Relaxed point defects in Os3B4 (P63/mmc)

Each is one defect in a periodic cell, named by the atoms that it adds and removes. Nearby atoms may have rearranged, and its site needn't be the most stable one. Unless it was free, the lattice is the bulk crystal's, which may come from another functional.

Cu in place of one Os atom (B72CuOs53), relaxed in r2SCAN:
126
Lattice="-8.745 0 0 4.3725 -7.5734 0 0 0 18.5775" pbc="T T T"
B -4.371 -5.889 0.385
B -1.456 -5.889 0.39
B 1.46 -5.889 0.39
B -5.828 -3.365 0.39
B -2.913 -3.365 0.39
B 0.002 -3.365 0.392
B -7.286 -0.84 0.39
B -4.371 -0.84 0.391
B -1.455 -0.84 0.39
Os -2.913 -6.731 1.804
Os 0.002 -6.73 1.804
Os 2.917 -6.731 1.804
Os -4.371 -4.207 1.804
Os -1.457 -4.207 1.806
Os 1.461 -4.207 1.806
Os -5.829 -1.682 1.804
Os -2.912 -1.682 1.804
Os 0.002 -1.68 1.806
B -1.456 -5.889 3.249
B 1.46 -5.889 3.249
B -5.828 -3.366 3.249
B -2.913 -3.366 3.249
B 0.002 -3.365 3.248
B -7.286 -0.84 3.249
B -4.371 -0.84 3.248
B -1.455 -0.84 3.249
B -4.371 -5.889 3.251
Os -2.912 -6.731 4.646
Os 0.002 -6.731 4.646
Os 2.916 -6.731 4.646
Os -4.371 -4.205 4.646
Os -1.456 -4.207 4.649
Os 1.46 -4.207 4.649
Os -5.828 -1.682 4.646
Os -2.913 -1.682 4.646
Os 0.002 -1.681 4.649
B -4.371 -5.889 6.045
B 0.002 -3.365 6.047
B -4.371 -0.84 6.045
B -1.456 -5.891 6.05
B 1.459 -5.891 6.05
B -5.826 -3.364 6.05
B -2.915 -3.364 6.05
B -7.284 -0.839 6.05
B -1.457 -0.839 6.05
Os -2.917 -6.729 7.488
Os 0.002 -6.731 7.488
Os 2.921 -6.729 7.488
Os -4.371 -4.211 7.488
Os -1.457 -4.207 7.492
Os 1.461 -4.207 7.492
Os -5.828 -1.682 7.488
Os -2.913 -1.682 7.488
Os 0.002 -1.68 7.492
B -4.371 -5.889 8.914
B -1.459 -5.891 8.907
B 1.463 -5.891 8.907
B -5.825 -3.367 8.907
B -2.916 -3.366 8.907
B 0.002 -3.365 8.905
B -7.285 -0.837 8.907
B -4.371 -0.84 8.901
B -1.456 -0.837 8.907
B -2.925 -6.724 9.677
B 0.002 -6.735 9.687
B 2.929 -6.724 9.677
B -4.371 -4.22 9.677
B -1.462 -4.21 9.698
B 1.466 -4.21 9.698
B -5.825 -1.68 9.687
B -2.916 -1.68 9.687
B 0.002 -1.674 9.698
Cu -4.37 -5.889 11.057
Os -1.463 -5.888 11.095
Os 1.467 -5.888 11.095
Os -5.825 -3.372 11.095
Os -2.916 -3.372 11.095
Os 0.002 -3.365 11.093
Os -7.29 -0.834 11.095
Os -4.371 -0.84 11.091
Os -1.451 -0.834 11.095
B -2.936 -6.718 12.539
B 0.002 -6.737 12.533
B 2.94 -6.717 12.539
B -4.371 -4.233 12.539
B -1.465 -4.212 12.516
B 1.469 -4.212 12.516
B -5.823 -1.679 12.534
B -2.918 -1.679 12.533
B 0.002 -1.671 12.516
Os -4.371 -5.889 13.909
Os -1.459 -5.889 13.929
Os 1.463 -5.889 13.929
Os -5.826 -3.368 13.93
Os -2.915 -3.368 13.929
Os 0.002 -3.365 13.929
Os -7.287 -0.837 13.93
Os -4.37 -0.84 13.93
Os -1.454 -0.837 13.93
B -2.909 -6.733 15.337
B 0.002 -6.728 15.322
B 2.913 -6.733 15.337
B -4.371 -4.202 15.337
B -1.453 -4.205 15.331
B 1.457 -4.205 15.331
B -5.83 -1.683 15.322
B -2.91 -1.683 15.322
B 0.002 -1.685 15.331
Os -4.37 -5.889 16.767
Os -1.451 -5.891 16.771
Os 1.455 -5.891 16.771
Os -5.829 -3.36 16.771
Os -2.912 -3.36 16.771
Os 0.002 -3.365 16.773
Os -7.282 -0.843 16.771
Os -4.37 -0.84 16.769
Os -1.459 -0.843 16.771
B -2.912 -6.731 18.181
B 0.002 -6.731 18.184
B 2.916 -6.731 18.181
B -4.371 -4.206 18.181
B -1.456 -4.207 18.185
B 1.46 -4.207 18.185
B -5.828 -1.682 18.184
B -2.913 -1.682 18.184
B 0.002 -1.681 18.185

Cu in place of one B atom (B71CuOs54), relaxed in r2SCAN:
126
Lattice="-8.745 0 0 4.3725 -7.5734 0 0 0 18.5775" pbc="T T T"
Cu -4.371 -5.89 0.371
B -1.459 -5.899 0.394
B 1.463 -5.899 0.394
B -5.818 -3.363 0.394
B -2.923 -3.363 0.394
B 0.002 -3.365 0.398
B -7.279 -0.833 0.394
B -4.371 -0.84 0.397
B -1.463 -0.833 0.394
Os 0.002 -6.722 1.814
Os -1.467 -4.213 1.81
Os 1.471 -4.213 1.81
Os -5.836 -1.686 1.814
Os -2.905 -1.686 1.814
Os 0.002 -1.669 1.81
Os -2.81 -6.79 1.878
Os 2.815 -6.79 1.877
Os -4.37 -4.088 1.878
B -4.37 -5.889 3.197
B 0.002 -3.365 3.248
B -1.446 -5.891 3.28
B 1.451 -5.891 3.28
B -5.831 -3.356 3.28
B -2.91 -3.356 3.28
B -7.279 -0.847 3.28
B -4.371 -0.84 3.262
B -1.461 -0.847 3.281
Os -2.919 -6.727 4.671
Os 0.002 -6.731 4.662
Os 2.923 -6.727 4.671
Os -4.37 -4.213 4.671
Os -1.453 -4.205 4.658
Os 1.457 -4.205 4.658
Os -5.828 -1.682 4.663
Os -2.913 -1.682 4.662
Os 0.002 -1.685 4.658
B -4.371 -5.889 6.051
B -1.46 -5.89 6.051
B 1.464 -5.89 6.051
B -5.825 -3.369 6.051
B -2.915 -3.368 6.051
B 0.002 -3.365 6.05
B -7.287 -0.836 6.051
B -4.37 -0.84 6.051
B -1.453 -0.836 6.051
Os -2.912 -6.731 7.495
Os 0.002 -6.729 7.49
Os 2.916 -6.731 7.495
Os -4.37 -4.205 7.495
Os -1.456 -4.207 7.49
Os 1.46 -4.207 7.49
Os -5.829 -1.682 7.49
Os -2.912 -1.682 7.49
Os 0.002 -1.681 7.49
B -4.37 -5.889 8.891
B -1.455 -5.89 8.899
B 1.459 -5.89 8.899
B -5.828 -3.364 8.899
B -2.913 -3.364 8.899
B 0.002 -3.365 8.898
B -7.285 -0.84 8.899
B -4.37 -0.84 8.897
B -1.456 -0.84 8.899
B -2.912 -6.731 9.683
B 0.002 -6.731 9.682
B 2.916 -6.731 9.683
B -4.37 -4.205 9.683
B -1.455 -4.206 9.683
B 1.459 -4.206 9.683
B -5.828 -1.682 9.682
B -2.913 -1.682 9.682
B 0.002 -1.682 9.683
Os -4.371 -5.889 11.072
Os -1.453 -5.889 11.09
Os 1.457 -5.889 11.09
Os -5.829 -3.363 11.09
Os -2.912 -3.363 11.09
Os 0.002 -3.365 11.092
Os -7.284 -0.842 11.09
Os -4.371 -0.84 11.09
Os -1.457 -0.842 11.09
B -2.911 -6.732 12.52
B 0.002 -6.732 12.532
B 2.915 -6.732 12.52
B -4.371 -4.204 12.52
B -1.455 -4.206 12.534
B 1.459 -4.206 12.534
B -5.827 -1.681 12.531
B -2.914 -1.681 12.532
B 0.002 -1.683 12.534
Os -4.371 -5.889 13.869
Os -1.455 -5.889 13.922
Os 1.459 -5.889 13.922
Os -5.829 -3.364 13.922
Os -2.913 -3.364 13.922
Os 0.002 -3.365 13.928
Os -7.285 -0.841 13.922
Os -4.371 -0.84 13.926
Os -1.456 -0.841 13.922
B -2.924 -6.725 15.3
B 0.002 -6.731 15.319
B 2.928 -6.724 15.3
B -4.371 -4.219 15.3
B -1.458 -4.208 15.323
B 1.461 -4.207 15.322
B -5.828 -1.682 15.319
B -2.913 -1.682 15.319
B 0.002 -1.68 15.322
Os -4.37 -5.889 16.629
Os -1.447 -5.894 16.761
Os 1.451 -5.894 16.761
Os -5.828 -3.355 16.761
Os -2.913 -3.355 16.761
Os 0.002 -3.365 16.772
Os -7.278 -0.845 16.761
Os -4.371 -0.84 16.77
Os -1.464 -0.845 16.761
B -2.847 -6.769 18.161
B 2.851 -6.769 18.161
B 0.002 -6.727 18.19
B -1.46 -4.209 18.184
B 1.463 -4.209 18.184
B -4.371 -4.13 18.161
B -5.831 -1.684 18.19
B -2.91 -1.684 18.19
B 0.002 -1.678 18.184
